Relaxed structures: P63/mmc Zr(10-10) on Pmn21 Cu2HgSiSe4(110)

4 cells of Zr(10-10) on 1 of Cu2HgSiSe4(110), with [1-210] along [001]; the film is strained by +2.0% and +1.6% in the plane and −1.2% along its normal. The learned potential PET-MAD placed the film on the substrate, for up to three pairs of terminations. DFT then relaxed up to 6 Å on each side of the interface, with the rest of the substrate held and the rest of the film rigid, and the same atoms of each slab alone.

The interface (Cu20Hg10Se40Si10Zr40), relaxed in r2SCAN+rVV10:
120
Lattice="6.5741 0 0 0 10.4835 0 0 0 50.4" pbc="T T F"
Se 3.847 9.753 6.51
Se 0.986 1.954 7.025
Hg 6.305 10.172 7.166
Cu 3.158 1.23 7.597
Se 4.077 6.257 7.613
Si 3.347 8.302 8.214
Se 1.033 8.156 8.297
Cu 6.24 6.205 8.407
Se 4.399 2.766 8.849
Si 0.102 2.546 9.039
Se 1.03 4.6 9.399
Cu 3.456 4.909 9.45
Se 4.19 9.034 10.247
Cu 0.017 9.26 10.18
Se 0.636 1.053 10.71
Hg 3.308 1.071 10.652
Se 3.908 5.485 11.71
Hg 6.564 5.491 11.702
Cu 3.294 7.769 12.096
Se 0.908 8.002 12.121
Cu 0.007 1.874 12.867
Se 4.195 1.938 13.093
Si 3.34 4.045 13.411
Se 1.048 3.906 13.576
Se 4.335 8.804 13.982
Si 0.053 8.665 14.146
Se 0.908 0.288 14.465
Cu 3.294 0.352 14.691
Se 4.195 4.708 15.436
Cu 0.007 4.941 15.462
Se 0.621 7.225 15.847
Hg 3.277 7.219 15.855
Se 3.908 1.11 16.88
Hg 6.564 1.117 16.872
Cu 3.294 3.394 17.265
Se 0.908 3.627 17.291
Cu 0.007 7.983 18.036
Se 4.195 8.047 18.262
Si 3.34 10.154 18.581
Se 1.048 10.015 18.746
Se 4.335 4.43 19.151
Si 0.053 4.29 19.316
Se 0.908 6.397 19.634
Cu 3.294 6.461 19.86
Se 4.195 0.333 20.606
Cu 0.007 0.567 20.631
Hg 3.277 2.844 21.025
Se 0.621 2.851 21.017
Se 3.908 7.219 22.049
Hg 6.564 7.226 22.041
Cu 3.294 9.503 22.435
Se 0.908 9.736 22.46
Cu 0.007 3.609 23.206
Se 4.195 3.672 23.432
Si 3.34 5.779 23.75
Se 1.048 5.64 23.915
Se 4.335 0.055 24.321
Si 0.053 10.399 24.485
Se 0.908 2.022 24.804
Cu 3.294 2.086 25.03
Se 4.195 6.442 25.775
Cu 0.007 6.676 25.801
Hg 3.265 8.917 26.158
Se 0.612 9.001 26.247
Hg 6.422 2.5 27.254
Se 3.783 2.934 27.327
Se 0.781 5.1 27.482
Cu 3.14 5.136 27.793
Cu 0.003 10.373 28.134
Se 4.216 10.125 28.384
Se 4.304 6.791 29.023
Si 3.613 1.691 29.332
Si 6.392 6.05 29.285
Se 1.213 1.373 29.573
Se 1.27 7.739 29.849
Cu 3.932 8.748 30.354
Hg 2.818 4.579 30.585
Cu 1.975 9.94 31.04
Se 6.049 4.449 31.115
Se 5.824 9.832 31.327
Zr 5.681 1.904 31.885
Zr 5.79 7.156 31.856
Zr 2.532 1.928 32.075
Zr 2.454 7.28 32.241
Zr 1.058 4.593 33.228
Zr 4.292 4.562 33.194
Zr 3.959 9.817 33.203
Zr 0.754 9.816 33.455
Zr 0.848 2.012 34.833
Zr 4.154 1.97 34.805
Zr 0.801 7.198 34.902
Zr 4.174 7.23 34.884
Zr 2.543 4.638 35.888
Zr 5.818 4.603 35.917
Zr 2.477 9.849 35.962
Zr 5.733 9.869 35.965
Zr 2.496 1.978 37.735
Zr 5.782 1.978 37.735
Zr 2.496 7.22 37.735
Zr 5.782 7.22 37.735
Zr 0.852 4.599 38.621
Zr 4.139 4.599 38.621
Zr 0.852 9.841 38.621
Zr 4.139 9.841 38.621
Zr 0.846 1.987 40.529
Zr 4.133 1.987 40.529
Zr 0.846 7.228 40.529
Zr 4.133 7.228 40.529
Zr 2.491 4.604 41.322
Zr 5.778 4.604 41.322
Zr 2.491 9.846 41.322
Zr 5.778 9.846 41.322
Zr 2.484 1.98 43.172
Zr 5.771 1.98 43.172
Zr 2.484 7.221 43.172
Zr 5.771 7.221 43.172
Zr 0.838 4.597 43.902
Zr 4.125 4.597 43.902
Zr 0.838 9.839 43.902
Zr 4.125 9.839 43.902

The strained slab of P63/mmc Zr(10-10) alone (Zr40), relaxed in r2SCAN+rVV10:
40
Lattice="6.5741 0 0 0 10.4835 0 0 0 25.6" pbc="T T F"
Zr 2.639 1.947 6.994
Zr 5.666 1.957 7.001
Zr 2.379 7.196 6.997
Zr 5.925 7.196 7
Zr 0.864 4.556 7.807
Zr 4.146 4.587 7.806
Zr 0.868 9.836 7.805
Zr 4.156 9.795 7.806
Zr 0.864 1.959 9.63
Zr 4.152 7.197 9.627
Zr 4.153 1.957 9.669
Zr 0.868 7.203 9.667
Zr 2.509 4.582 10.484
Zr 5.793 4.581 10.482
Zr 2.509 9.823 10.483
Zr 5.798 9.822 10.484
Zr 2.517 1.959 12.372
Zr 5.804 1.959 12.372
Zr 2.517 7.201 12.372
Zr 5.804 7.201 12.372
Zr 0.873 4.58 13.258
Zr 4.16 4.58 13.258
Zr 0.873 9.822 13.258
Zr 4.16 9.822 13.258
Zr 0.867 1.967 15.166
Zr 4.154 1.967 15.166
Zr 0.867 7.209 15.166
Zr 4.154 7.209 15.166
Zr 2.512 4.585 15.96
Zr 5.799 4.585 15.96
Zr 2.512 9.827 15.96
Zr 5.799 9.827 15.96
Zr 2.505 1.96 17.809
Zr 5.792 1.96 17.809
Zr 2.505 7.202 17.809
Zr 5.792 7.202 17.809
Zr 0.859 4.578 18.539
Zr 4.146 4.578 18.539
Zr 0.859 9.82 18.539
Zr 4.146 9.82 18.539
